Relaxed point defects in SbCuS2 (Pnma)

Each is one defect in a periodic cell, named by the atoms that it adds and removes. Nearby atoms may have rearranged, and its site needn't be the most stable one. Unless it was free, the lattice is the bulk crystal's, which may come from another functional.

One S vacancy (Cu16S31Sb16, charge +2), loosely relaxed in r2SCAN+rVV10:
63
Lattice="6.0465 -7.541 0 6.0465 7.541 0 0 0 14.4183" pbc="T T T"
Sb 7.564 -2.683 0.693
Sb 1.514 0.799 0.691
Sb 7.387 1.015 0.93
Sb 7.385 4.645 0.934
S 3.774 -2.807 1.382
S 3.812 0.927 1.402
S 9.822 0.937 1.385
S 3.814 4.73 1.41
S 6.819 -0.943 2.444
Cu 3.98 -4.703 2.52
S 0.775 -0.94 2.451
Cu 4.539 -0.947 2.5
Cu 10.587 -0.93 2.497
Cu 4.48 2.823 2.503
S 6.762 2.83 2.634
Cu 1.503 -1.005 4.599
S 3.779 -0.942 4.636
Cu 7.558 -0.891 4.585
S 9.833 -0.944 4.634
S 3.815 -4.71 4.685
S 3.738 2.829 4.656
Cu 7.569 2.834 4.787
Cu 7.661 -4.709 5.386
S 6.772 -2.724 5.722
S 0.728 0.844 5.722
S 6.817 0.924 5.781
S 6.812 4.731 5.799
Sb 4.397 -2.801 6.307
Sb 4.41 0.936 6.295
Sb 10.444 0.916 6.305
Sb 4.407 4.72 6.297
Sb 1.645 -0.941 8.044
Sb 7.693 -0.936 8.044
Sb 7.745 -4.709 8.213
Sb 7.719 2.83 8.182
S 5.298 -0.942 8.608
S 5.298 2.829 8.624
S 5.298 6.602 8.607
S 5.325 -4.712 8.653
Cu 4.564 -2.825 9.695
Cu 4.561 0.941 9.69
Cu 10.609 0.944 9.696
Cu 4.568 4.72 9.69
S 2.29 -2.792 9.785
S 8.335 -2.781 9.78
S 2.283 0.9 9.778
S 8.335 0.912 9.787
S 5.308 0.92 11.834
S 5.302 4.74 11.837
S 5.256 -2.809 11.869
Cu 7.535 -2.826 11.908
Cu 1.49 0.932 11.909
Cu 7.588 0.937 11.923
S 11.304 0.929 11.869
Cu 7.58 4.72 11.918
S 2.302 2.824 12.94
S 8.31 2.83 13.006
S 8.271 -0.993 13.11
S 2.229 -0.899 13.111
Sb 10.772 -0.955 13.511
Sb 4.734 -0.924 13.512
Sb 4.705 2.829 13.462
Sb 4.664 -4.709 13.563

One S vacancy (Cu16S31Sb16, charge -2), loosely relaxed in r2SCAN+rVV10:
63
Lattice="6.0465 -7.541 0 6.0465 7.541 0 0 0 14.4183" pbc="T T T"
Sb 7.351 1.079 0.707
Sb 7.27 -5.739 0.896
Sb 7.359 -2.747 0.925
Sb 7.374 4.964 0.896
S 3.901 1.033 1.262
S 9.925 0.983 1.333
S 9.773 -2.766 1.43
S 3.772 -2.683 1.414
Cu 4.006 -4.635 2.42
Cu 4.605 -0.821 2.442
S 0.765 -0.854 2.513
Cu 10.599 -0.931 2.476
Cu 4.543 2.899 2.485
S 6.853 2.879 2.482
S 6.853 -0.945 2.593
S 3.87 -4.7 4.624
Cu 1.525 -1.048 4.613
S 3.795 -0.888 4.6
S 9.849 -0.908 4.633
S 3.76 2.826 4.608
Cu 7.624 2.811 4.607
Cu 7.58 -0.868 4.711
Cu 7.656 -4.726 5.293
S 0.757 0.835 5.738
S 6.805 -2.752 5.76
S 6.847 0.978 5.825
S 6.854 4.668 5.788
Sb 4.43 4.727 6.245
Sb 4.392 -2.784 6.251
Sb 10.465 0.944 6.329
Sb 4.418 0.961 6.299
Sb 1.66 -0.996 8.116
Sb 7.726 2.806 8.067
Sb 7.74 -4.731 8.22
Sb 7.718 -0.985 8.153
S 5.311 -4.725 8.591
S 5.299 -0.945 8.606
S 11.324 -0.928 8.573
S 5.303 2.812 8.591
Cu 4.53 4.708 9.649
Cu 4.559 -2.83 9.7
Cu 4.57 0.943 9.715
Cu 10.604 0.947 9.73
S 2.289 0.879 9.806
S 8.32 0.954 9.753
S 8.327 4.664 9.773
S 8.302 -2.865 9.858
S 5.264 -2.935 11.847
S 5.29 4.623 11.765
Cu 1.531 0.803 11.926
S 5.25 0.862 11.88
Cu 7.538 0.938 11.858
S 11.352 0.898 11.873
Cu 7.552 4.685 11.906
Cu 7.52 -2.923 12.111
S 8.393 -0.947 12.809
S 2.278 -1.041 13.031
S 2.171 2.682 13.113
S 8.106 2.75 13.159
Sb 10.776 -1.129 13.346
Sb 4.733 -1.112 13.447
Sb 4.655 -4.951 13.749
Sb 4.79 2.565 13.811

One S vacancy (Cu16S31Sb16, charge -1, atomic moments summing to 0.6 μB), relaxed in r2SCAN+rVV10:
63
Lattice="6.0465 -7.541 0 6.0465 7.541 0 0 0 14.4183" pbc="T T T"
Sb 7.39 0.989 0.795
Sb 7.397 4.941 0.867
Sb 7.333 -5.928 0.952
Sb 7.344 -2.859 0.976
S 3.799 1.05 1.276
S 9.874 0.955 1.319
S 9.782 -2.787 1.406
S 3.781 -2.705 1.414
Cu 3.97 -4.673 2.424
Cu 4.547 -0.781 2.435
S 6.808 -0.913 2.549
Cu 10.596 -0.933 2.475
S 0.769 -0.848 2.497
Cu 4.546 2.87 2.477
S 6.827 2.858 2.485
S 3.84 -4.709 4.622
Cu 1.52 -1.037 4.612
S 3.793 -0.897 4.607
S 9.838 -0.924 4.628
S 3.754 2.83 4.623
Cu 7.588 2.827 4.619
Cu 7.567 -0.862 4.66
Cu 7.649 -4.722 5.301
S 6.788 -2.743 5.72
S 0.745 0.84 5.729
S 6.847 0.973 5.819
S 6.841 4.687 5.795
Sb 4.398 -2.794 6.246
Sb 10.457 0.944 6.297
Sb 4.43 0.961 6.287
Sb 4.426 4.725 6.262
Sb 1.642 -0.993 8.106
Sb 7.695 -0.987 8.141
Sb 7.712 2.802 8.087
Sb 7.734 -4.728 8.227
S 5.315 -4.72 8.597
S 5.291 -0.952 8.609
S 11.327 -0.947 8.598
S 5.297 2.821 8.593
Cu 4.565 -2.835 9.713
Cu 4.579 0.946 9.713
S 8.33 0.935 9.74
Cu 10.611 0.949 9.714
Cu 4.552 4.709 9.705
S 2.299 0.887 9.793
S 8.333 4.673 9.758
S 8.319 -2.857 9.856
S 5.299 4.631 11.839
S 5.297 -2.908 11.868
Cu 1.544 0.87 11.93
S 5.277 0.891 11.876
Cu 7.566 0.928 11.865
S 11.363 0.907 11.858
Cu 7.574 4.678 11.897
Cu 7.56 -2.942 12.116
S 8.378 -0.952 12.881
S 2.28 -1.018 13.013
S 2.249 2.693 13.144
S 8.233 2.769 13.057
Sb 10.753 -1.071 13.449
Sb 4.714 -1.054 13.502
Sb 4.65 -4.868 13.609
Sb 4.781 2.672 13.7

One Cu vacancy (Cu15S32Sb16, charge -1), loosely relaxed in r2SCAN+rVV10:
63
Lattice="6.0465 -7.541 0 6.0465 7.541 0 0 0 14.4183" pbc="T T T"
Sb 7.43 -2.803 0.858
Sb 1.383 0.919 0.862
Sb 7.397 0.997 0.953
Sb 7.396 4.664 0.955
S 9.814 -2.808 1.322
S 3.774 0.928 1.322
S 3.767 -2.832 1.438
S 9.812 0.955 1.442
Cu 4.569 -4.708 2.504
S 6.848 -4.708 2.527
Cu 10.538 -0.957 2.492
Cu 4.506 -0.93 2.49
S 6.789 -0.94 2.556
S 6.739 2.829 2.572
S 6.775 6.594 2.554
S 9.81 -0.966 4.644
S 3.762 -0.922 4.64
S 3.836 2.83 4.597
S 9.816 2.828 4.646
Cu 7.597 -4.711 4.688
Cu 1.481 -0.946 4.707
Cu 7.531 -0.94 4.712
Cu 7.532 2.837 4.686
S 6.801 -6.587 5.783
S 6.8 -2.834 5.787
S 6.804 0.947 5.813
S 6.798 4.716 5.816
Sb 4.397 -2.82 6.282
Sb 10.443 0.933 6.283
Sb 4.381 0.987 6.274
Sb 4.375 4.668 6.28
Sb 7.708 -4.711 8.114
Sb 1.648 -0.946 8.131
Sb 7.696 -0.938 8.129
Sb 7.695 2.828 8.104
S 5.294 -4.711 8.59
S 5.303 -0.94 8.644
S 5.297 2.83 8.625
S 5.302 6.597 8.647
Cu 4.557 -2.835 9.704
Cu 4.577 0.95 9.745
Cu 10.611 0.956 9.707
Cu 4.569 4.71 9.746
S 2.277 -2.839 9.77
S 8.335 -2.836 9.769
S 2.295 0.952 9.766
S 8.33 0.953 9.766
S 5.297 -6.599 11.854
S 5.295 -2.826 11.85
Cu 7.576 -2.836 11.918
Cu 1.531 0.951 11.913
S 5.283 0.965 11.916
Cu 7.569 0.955 11.915
S 5.277 4.697 11.916
Cu 7.561 4.702 11.919
S 2.261 -0.949 12.965
S 8.31 -0.936 12.967
S 2.275 2.826 13.017
S 8.328 2.829 13.002
Sb 4.706 -4.712 13.466
Sb 10.691 -0.974 13.585
Sb 4.643 -0.909 13.581
Sb 4.667 2.834 13.653

One Sb vacancy (Cu16S32Sb15, charge -3), relaxed in r2SCAN+rVV10:
63
Lattice="6.0465 -7.541 0 6.0465 7.541 0 0 0 14.4183" pbc="T T T"
Sb 7.336 -3.024 0.983
Sb 7.437 0.944 0.953
Sb 7.339 4.909 0.986
S 3.762 0.941 1.131
S 3.734 -2.767 1.454
S 9.813 0.936 1.473
S 3.731 4.652 1.451
Cu 4.557 -0.826 2.43
Cu 4.533 2.707 2.432
S 6.79 -4.831 2.477
Cu 4.535 -4.658 2.461
Cu 10.574 -1.013 2.482
S 0.736 -0.828 2.479
S 6.827 -0.956 2.568
S 6.814 2.842 2.568
S 3.777 -4.708 4.634
Cu 7.516 -4.712 4.607
Cu 1.468 -0.963 4.603
S 9.819 -0.952 4.648
S 3.762 -0.908 4.578
S 3.76 2.792 4.583
Cu 7.54 -0.946 4.713
Cu 7.543 2.829 4.709
S 6.808 -2.844 5.805
S 0.762 0.936 5.775
S 6.782 0.943 5.808
S 6.808 4.724 5.809
Sb 4.391 -2.808 6.251
Sb 4.363 0.94 6.274
Sb 10.462 0.944 6.313
Sb 4.39 4.687 6.261
Sb 7.713 -4.721 8.115
Sb 1.667 -0.931 8.112
Sb 7.69 -0.942 8.11
Sb 7.689 2.827 8.109
S 5.293 -4.715 8.579
S 11.34 -0.936 8.577
S 5.294 -0.928 8.652
S 5.295 2.816 8.657
Cu 4.566 -2.837 9.72
Cu 10.607 0.945 9.713
Cu 4.574 4.732 9.724
S 2.282 -2.826 9.751
S 8.332 -2.827 9.754
S 2.263 0.943 9.806
Cu 4.554 0.942 9.802
S 8.321 0.943 9.765
S 5.334 -6.598 11.842
S 5.324 -2.849 11.855
Cu 7.606 -2.831 11.919
Cu 7.586 0.945 11.925
S 5.327 4.737 11.858
Cu 7.61 4.731 11.916
Cu 1.559 0.946 12.032
S 5.3 0.943 11.965
S 8.308 -4.69 13.015
S 2.261 -0.959 13.019
S 8.345 -0.935 12.96
S 8.343 2.827 12.958
Sb 4.688 -4.683 13.445
Sb 10.738 -0.971 13.446
Sb 4.61 -0.863 13.719
Sb 4.607 2.747 13.722

One interstitial S atom (Cu16S33Sb16, charge -2), loosely relaxed in r2SCAN+rVV10:
65
Lattice="6.0465 -7.541 0 6.0465 7.541 0 0 0 14.4183" pbc="T T T"
Sb 1.339 0.953 0.965
Sb 7.346 1.02 0.977
Sb 7.615 4.737 0.966
Sb 7.39 -2.812 1.141
S 3.749 0.913 1.403
S 9.75 1.043 1.449
S 3.929 -2.821 1.559
Cu 10.624 -0.988 1.755
S 9.494 -2.835 2.277
Cu 4.511 2.756 2.389
Cu 4.495 -0.852 2.593
S 6.764 6.608 2.57
Cu 4.472 -4.761 2.66
S 6.73 -4.824 2.691
S 6.753 -0.817 2.669
S 6.768 2.893 2.657
S 3.745 -0.967 4.701
Cu 1.463 -0.944 4.712
S 9.913 -0.876 4.718
S 3.821 2.732 4.718
Cu 7.579 -4.784 4.797
Cu 7.632 -0.931 4.774
Cu 7.508 2.823 4.807
S 9.79 2.812 4.77
S 6.845 -2.839 5.806
S 0.754 0.914 5.916
S 6.806 0.905 5.866
S 6.777 4.731 5.872
Sb 4.43 -2.822 6.347
Sb 4.342 4.709 6.293
Sb 4.385 0.919 6.413
Sb 10.42 0.915 6.424
Sb 7.74 -4.739 8.135
Sb 1.694 -0.924 8.117
Sb 7.759 2.805 8.086
Sb 7.733 -0.931 8.154
S 5.313 2.679 8.454
S 5.343 -4.646 8.596
S 5.348 -0.966 8.679
S 5.337 6.649 8.691
Cu 4.54 4.62 9.351
S 2.351 -2.828 9.727
Cu 4.559 0.906 9.74
Cu 4.614 -2.827 9.786
S 8.34 -2.839 9.798
S 2.288 0.935 9.826
S 8.373 0.965 9.825
Cu 10.673 1.078 9.751
S 5.56 4.166 11.387
S 5.483 -6.37 11.876
S 5.288 -2.872 11.935
S 5.215 0.961 11.896
Cu 7.492 0.982 11.923
Cu 7.694 4.703 11.89
Cu 7.583 -2.819 11.961
Sb 10.16 -1.089 12.035
Cu 1.694 1.005 12.086
S 8.364 2.807 13.027
S 2.315 -0.992 13.055
S 2.376 2.953 13.129
S 7.953 -0.887 13.26
Sb 4.763 -0.904 13.478
Sb 4.828 3.147 13.511
Sb 4.693 -4.777 13.663
S 5.163 5.808 14.098

One interstitial S atom (Cu16S33Sb16, charge -1, atomic moments summing to 0.8 μB), loosely relaxed in r2SCAN+rVV10:
65
Lattice="6.0465 -7.541 0 6.0465 7.541 0 0 0 14.4183" pbc="T T T"
Sb 1.354 0.965 0.962
Sb 7.357 1.005 0.969
Sb 7.613 4.729 0.956
Sb 7.359 -2.819 1.114
S 3.757 0.912 1.411
S 9.778 1.055 1.416
S 3.922 -2.819 1.555
Cu 10.599 -0.992 1.768
S 9.515 -2.877 2.192
Cu 4.541 2.735 2.433
Cu 4.502 -0.86 2.594
S 6.781 6.609 2.564
Cu 4.481 -4.756 2.652
S 6.744 -4.806 2.693
S 6.761 -0.834 2.659
S 6.797 2.888 2.653
S 3.755 -0.958 4.706
Cu 1.473 -0.947 4.712
S 9.901 -0.885 4.688
S 3.816 2.742 4.722
Cu 7.574 -4.773 4.803
Cu 7.617 -0.943 4.773
Cu 7.516 2.819 4.806
S 9.797 2.818 4.765
S 6.844 -2.836 5.817
S 0.757 0.912 5.9
S 6.813 0.907 5.865
S 6.788 4.731 5.868
Sb 4.357 4.723 6.284
Sb 4.431 -2.821 6.354
Sb 4.398 0.92 6.406
Sb 10.424 0.914 6.399
Sb 7.742 -4.735 8.136
Sb 1.688 -0.93 8.117
Sb 7.763 2.807 8.099
Sb 7.742 -0.933 8.158
S 5.322 2.689 8.488
S 5.339 -4.653 8.588
S 5.353 -0.958 8.679
S 5.332 6.628 8.686
Cu 4.571 4.602 9.415
S 2.343 -2.828 9.734
Cu 4.553 0.907 9.741
Cu 10.678 1.06 9.727
Cu 4.606 -2.823 9.763
S 8.351 -2.842 9.805
S 2.284 0.934 9.817
S 8.374 0.961 9.829
S 5.553 4.253 11.476
S 5.474 -6.371 11.861
S 5.281 -2.851 11.914
S 5.219 0.968 11.896
Cu 7.497 0.995 11.931
Cu 7.711 4.714 11.906
Cu 7.574 -2.82 11.954
Sb 10.101 -1.05 12.06
Cu 1.681 1.01 12.06
S 8.363 2.815 13.04
S 8.398 -4.6 13.125
S 2.309 -0.97 13.061
S 7.916 -0.89 13.29
Sb 4.741 -0.91 13.496
Sb 4.796 3.045 13.503
Sb 4.714 -4.749 13.62
S 5.115 5.801 14.142

One interstitial Cu atom (Cu17S32Sb16, charge +1), loosely relaxed in r2SCAN+rVV10:
65
Lattice="6.0465 -7.541 0 6.0465 7.541 0 0 0 14.4183" pbc="T T T"
Sb 7.346 -2.83 0.859
Sb 1.362 0.935 0.88
Sb 7.408 0.939 0.88
Sb 7.4 4.706 0.904
S 3.762 -2.832 1.409
S 9.77 -2.831 1.429
S 3.769 0.918 1.375
S 9.813 0.959 1.377
Cu 4.496 -4.717 2.501
S 6.774 -4.715 2.535
Cu 4.499 -0.948 2.5
S 6.777 -0.947 2.542
Cu 10.585 -0.87 2.486
Cu 4.534 2.743 2.485
S 0.761 -0.941 2.56
S 6.803 2.816 2.556
Cu 9.441 -2.823 3.67
Cu 7.57 -4.667 4.663
Cu 7.585 -1.002 4.668
Cu 1.493 -0.942 4.724
S 3.776 -0.939 4.651
S 9.863 -0.86 4.708
S 3.805 2.745 4.706
Cu 7.53 2.82 4.72
S 9.815 2.82 4.652
S 6.798 -2.832 5.807
S 6.843 0.904 5.796
S 0.793 0.971 5.805
S 6.816 4.711 5.808
Sb 4.363 -2.83 6.231
Sb 4.485 0.829 6.429
Sb 10.523 1.055 6.44
Sb 4.443 4.715 6.402
Sb 7.752 -4.712 8.102
Sb 1.69 -0.956 8.113
Sb 7.75 -0.944 8.102
Sb 7.747 2.83 8.107
S 5.333 -4.728 8.607
S 5.331 -0.929 8.614
S 5.326 2.831 8.602
S 5.32 6.596 8.602
Cu 4.571 -2.829 9.67
Cu 4.57 0.95 9.707
Cu 10.616 0.943 9.706
Cu 4.56 4.714 9.696
S 2.299 -2.833 9.76
S 8.331 -2.827 9.768
S 2.293 0.937 9.76
S 8.34 0.943 9.763
S 5.315 -6.594 11.847
S 5.308 -2.831 11.831
S 5.318 0.937 11.847
S 5.321 4.71 11.827
Cu 7.582 -2.826 11.913
Cu 7.596 0.942 11.913
Cu 1.547 0.952 11.91
Cu 7.595 4.716 11.912
S 2.281 -0.937 12.99
S 8.329 -0.946 13.001
S 2.285 2.833 13
S 8.324 2.828 12.994
Sb 4.678 -4.696 13.504
Sb 4.685 -0.96 13.506
Sb 10.742 -0.93 13.459
Sb 4.701 2.812 13.462

One interstitial Sb atom (Cu16S32Sb17, charge +3), relaxed in r2SCAN+rVV10:
65
Lattice="6.0465 -7.541 0 6.0465 7.541 0 0 0 14.4183" pbc="T T T"
Sb 7.574 -2.844 0.072
Sb 7.424 4.698 0.911
Sb 1.366 0.866 0.971
Sb 7.42 0.985 0.975
S 3.876 4.696 1.153
S 3.782 -2.845 1.389
S 3.784 0.922 1.394
S 9.835 0.927 1.399
S 6.749 -4.792 2.541
Cu 4.481 -4.727 2.508
Cu 4.478 -0.961 2.509
S 6.744 -0.897 2.536
Cu 10.571 -0.917 2.541
Cu 4.511 2.756 2.537
S 6.787 2.845 2.592
S 6.795 6.55 2.595
Sb 8.399 -2.841 3.346
Cu 1.475 -0.969 4.732
S 3.758 -0.958 4.666
S 9.843 -0.908 4.73
S 3.786 2.755 4.729
Cu 7.534 2.824 4.726
S 9.812 2.803 4.667
Cu 7.454 -4.861 4.811
Cu 7.469 -0.807 4.803
S 6.75 -2.832 5.841
S 6.822 4.695 5.849
S 0.741 0.862 5.902
S 6.787 1 5.901
Sb 4.307 -2.85 6.28
Sb 4.394 0.819 6.425
Sb 10.443 1.022 6.431
Sb 4.463 4.686 6.495
Sb 7.727 -4.765 8.109
Sb 1.685 -0.973 8.148
Sb 7.731 -0.919 8.113
Sb 7.73 2.829 8.154
S 5.302 -4.72 8.591
S 5.304 -0.96 8.584
S 5.307 2.831 8.626
S 5.308 6.576 8.62
Cu 4.546 0.918 9.648
Cu 4.56 -2.832 9.691
S 8.335 -2.843 9.71
Cu 10.607 0.94 9.666
Cu 4.565 4.71 9.715
S 2.292 -2.841 9.795
S 2.275 0.932 9.781
S 8.33 0.924 9.784
S 5.268 -2.84 11.844
Cu 7.543 -2.846 11.807
S 5.276 0.918 11.808
S 11.322 0.946 11.823
S 5.345 4.707 11.831
Cu 1.491 0.872 11.908
Cu 7.54 1.007 11.91
Cu 7.622 4.717 11.948
S 8.381 -0.938 12.894
S 2.34 2.799 12.896
S 2.27 -0.942 13.037
S 8.314 2.819 13.038
Sb 4.806 2.795 13.44
Sb 4.664 -4.733 13.537
Sb 4.666 -0.936 13.528
Sb 10.844 -0.931 13.451

S in place of one Cu atom (Cu15S33Sb16, charge +1), loosely relaxed in r2SCAN+rVV10:
64
Lattice="6.0465 -7.541 0 6.0465 7.541 0 0 0 14.4183" pbc="T T T"
Sb 7.308 -2.773 0.743
Sb 7.466 4.871 0.725
Sb 1.295 0.995 0.839
Sb 7.343 0.92 0.959
S 9.701 -2.611 1.084
S 3.706 0.85 1.213
S 3.742 -2.798 1.399
S 9.732 0.964 1.442
Cu 4.525 -4.701 2.439
S 6.812 -4.657 2.5
S 6.739 -0.983 2.537
Cu 4.453 -0.92 2.513
Cu 10.517 -0.922 2.485
S 6.76 6.634 2.482
S 6.939 2.797 2.827
S 4.94 3.276 2.972
S 3.822 -4.76 4.609
Cu 7.639 -4.749 4.599
Cu 1.525 -0.953 4.623
S 3.805 -1.002 4.684
Cu 7.587 -1.012 4.654
S 9.862 -1.019 4.655
S 3.901 2.748 4.783
Cu 7.628 2.783 5.002
S 0.821 0.932 5.738
S 6.875 -2.888 5.78
S 6.832 4.754 5.839
S 6.845 0.817 5.865
Sb 10.503 0.899 6.238
Sb 4.46 -2.947 6.271
Sb 4.473 0.699 6.501
Sb 4.454 4.739 6.458
Sb 7.738 -4.73 8.137
Sb 1.684 -0.964 8.097
Sb 7.75 -0.944 8.094
Sb 7.737 2.814 8.149
S 5.315 -4.714 8.564
S 5.309 -0.932 8.594
S 5.32 2.818 8.643
S 5.31 6.571 8.589
Cu 10.595 0.946 9.618
Cu 4.546 -2.852 9.658
Cu 4.56 0.936 9.75
Cu 4.558 4.702 9.738
S 2.273 -2.827 9.77
S 8.321 -2.838 9.774
S 2.282 0.898 9.788
S 8.319 0.924 9.774
S 5.257 -2.784 11.804
S 11.303 0.957 11.765
Cu 7.531 -2.829 11.918
Cu 1.476 0.93 11.919
S 5.205 0.971 11.933
Cu 7.484 0.98 11.898
S 5.229 4.729 11.909
Cu 7.512 4.699 11.888
S 8.265 -4.724 12.992
S 2.17 -1 13.04
S 8.208 -0.888 12.95
S 8.278 2.835 12.972
Sb 4.667 -4.699 13.368
Sb 10.613 -0.9 13.513
Sb 4.61 -0.9 13.6
Sb 4.607 2.866 13.626

S in place of one Sb atom (Cu16S33Sb15, charge +1), loosely relaxed in r2SCAN+rVV10:
64
Lattice="6.0465 -7.541 0 6.0465 7.541 0 0 0 14.4183" pbc="T T T"
Sb 7.474 -2.718 0.725
Sb 7.379 1.039 0.91
Sb 7.419 4.832 0.956
S 1.624 1.222 1.338
S 3.805 -2.808 1.43
S 9.809 -2.815 1.405
S 9.809 0.932 1.365
S 3.637 1.048 1.608
Cu 4.604 -4.766 2.434
S 6.895 -4.772 2.512
Cu 4.514 -0.914 2.527
S 6.792 -0.91 2.494
Cu 10.525 -0.946 2.505
S 6.791 2.85 2.573
Cu 4.52 2.892 2.575
S 6.688 6.455 2.646
S 9.833 2.814 4.576
Cu 7.529 -4.775 4.696
Cu 1.458 -0.989 4.69
Cu 7.5 -0.958 4.678
S 3.744 -0.938 4.652
S 9.784 -0.948 4.658
Cu 7.547 2.827 4.713
S 3.768 2.868 4.708
S 6.771 -2.861 5.707
S 0.738 0.909 5.79
S 6.788 0.931 5.766
S 6.806 4.681 5.873
Sb 4.392 -2.854 6.257
Sb 4.399 0.932 6.318
Sb 10.416 0.951 6.262
Sb 4.392 4.744 6.356
Sb 7.71 -4.741 8.123
Sb 1.678 -0.957 8.131
Sb 7.718 -0.943 8.077
Sb 7.712 2.817 8.096
S 5.306 -4.72 8.639
S 5.3 -0.965 8.577
S 5.307 2.821 8.615
S 5.32 6.594 8.644
Cu 4.566 -2.83 9.701
S 8.34 -2.829 9.729
Cu 4.542 0.925 9.66
Cu 10.599 0.937 9.689
Cu 4.573 4.716 9.708
S 2.269 0.94 9.796
S 8.32 0.897 9.762
S 8.331 4.689 9.768
S 5.308 -2.813 11.849
Cu 7.589 -2.814 11.841
S 5.31 0.934 11.789
Cu 1.497 0.937 11.944
Cu 7.583 0.921 11.916
S 11.318 0.904 11.852
S 5.321 4.7 11.855
Cu 7.606 4.71 11.919
S 8.288 -4.693 12.95
S 8.318 -0.982 13.035
S 2.244 -0.934 13.011
S 8.344 2.807 12.962
Sb 4.638 2.805 13.435
Sb 4.69 -4.745 13.514
Sb 10.762 -0.951 13.542
Sb 4.648 -0.947 13.454

Cu in place of one S atom (Cu17S31Sb16, charge +1), relaxed in r2SCAN+rVV10:
64
Lattice="6.0465 -7.541 0 6.0465 7.541 0 0 0 14.4183" pbc="T T T"
Sb 7.485 0.943 0.788
Sb 7.35 -2.842 0.922
Sb 1.598 0.942 0.93
Sb 7.346 4.73 0.921
Cu 4.179 0.939 1.261
S 3.747 -2.825 1.359
S 9.793 -2.836 1.357
S 9.841 0.943 1.405
Cu 4.526 -4.686 2.482
S 6.809 -4.726 2.548
Cu 10.55 -0.977 2.489
S 0.745 -0.927 2.547
S 6.808 -0.912 2.544
S 6.808 2.799 2.543
Cu 4.608 -1.223 2.644
Cu 4.605 3.094 2.636
S 9.793 -0.955 4.636
S 3.708 -0.908 4.643
S 3.707 2.794 4.64
S 9.795 2.841 4.626
Cu 7.48 -4.704 4.715
Cu 1.434 -0.947 4.709
Cu 7.521 -0.944 4.71
Cu 7.522 2.827 4.71
S 6.759 -6.596 5.79
S 6.763 -2.819 5.793
S 6.781 0.943 5.789
S 6.765 4.709 5.788
Sb 4.369 -2.835 6.304
Sb 4.388 0.945 6.316
Sb 10.403 0.947 6.269
Sb 4.371 4.714 6.302
Sb 7.689 -4.71 8.128
Sb 1.645 -0.941 8.128
Sb 7.692 -0.942 8.124
Sb 7.69 2.833 8.126
S 5.277 -4.705 8.629
S 5.286 -0.938 8.612
S 5.284 2.828 8.616
S 5.278 6.576 8.62
Cu 4.573 -2.819 9.726
Cu 4.547 0.944 9.706
Cu 10.582 0.931 9.662
Cu 4.559 4.706 9.73
S 2.285 -2.819 9.777
S 8.321 -2.833 9.777
S 2.266 0.945 9.773
S 8.302 0.944 9.768
S 11.322 0.945 11.82
S 5.313 -2.795 11.875
Cu 7.578 -2.812 11.918
Cu 1.498 0.938 11.924
S 5.3 0.945 11.852
Cu 7.578 0.94 11.938
S 5.307 4.687 11.875
Cu 7.572 4.699 11.913
S 8.291 -4.726 13.004
S 2.246 -0.936 13.007
S 8.345 -0.948 13.011
S 8.343 2.833 13.007
Sb 4.72 -4.716 13.493
Sb 4.625 -0.869 13.541
Sb 10.769 -0.932 13.498
Sb 4.627 2.76 13.543

Cu in place of one S atom (Cu17S31Sb16, charge -1), loosely relaxed in r2SCAN+rVV10:
64
Lattice="6.0465 -7.541 0 6.0465 7.541 0 0 0 14.4183" pbc="T T T"
Sb 7.48 0.945 0.818
Sb 7.343 -2.883 0.877
Sb 7.346 4.766 0.877
Sb 1.361 0.942 1.019
Cu 3.875 0.946 1.123
S 9.752 -2.878 1.392
S 3.71 -2.781 1.389
S 9.79 0.942 1.506
Cu 4.417 -4.651 2.498
Cu 10.457 -1.012 2.5
S 6.796 -0.947 2.517
S 6.781 2.833 2.521
S 6.685 -4.675 2.584
Cu 4.578 -1.142 2.598
Cu 4.558 3.017 2.605
S 6.68 6.56 2.583
S 3.703 -0.898 4.628
S 3.691 2.778 4.638
Cu 7.467 -4.699 4.705
Cu 1.432 -0.959 4.698
S 9.77 -0.96 4.67
Cu 7.496 -0.947 4.69
Cu 7.495 2.828 4.69
S 9.771 2.843 4.667
S 6.758 -6.601 5.775
S 6.756 -2.812 5.801
S 6.768 0.942 5.776
S 6.756 4.701 5.796
Sb 4.353 -2.831 6.297
Sb 4.377 0.939 6.314
Sb 10.416 0.942 6.334
Sb 4.353 4.71 6.298
Sb 7.714 -4.72 8.1
Sb 1.669 -0.934 8.101
Sb 7.7 -0.943 8.131
Sb 7.705 2.834 8.131
S 5.284 -4.729 8.54
S 11.331 -0.919 8.538
S 5.299 -0.951 8.644
S 5.302 2.84 8.646
Cu 4.579 -2.873 9.703
S 8.351 -2.843 9.749
Cu 4.558 0.945 9.704
Cu 10.625 0.948 9.703
Cu 4.581 4.768 9.698
S 2.302 -2.81 9.756
S 2.271 0.943 9.786
S 8.349 0.943 9.777
S 5.349 -6.592 11.828
S 5.378 -2.923 11.801
S 5.375 0.941 11.846
S 5.373 4.811 11.799
Cu 7.643 -2.889 11.919
Cu 7.659 0.932 11.939
Cu 7.637 4.773 11.926
Cu 1.583 0.951 11.997
S 8.363 -0.974 13.008
S 2.356 -0.916 13.04
S 2.357 2.807 13.044
S 8.356 2.847 13.003
Sb 4.762 -4.674 13.424
Sb 10.814 -0.978 13.421
Sb 4.734 -0.687 13.676
Sb 4.738 2.574 13.679
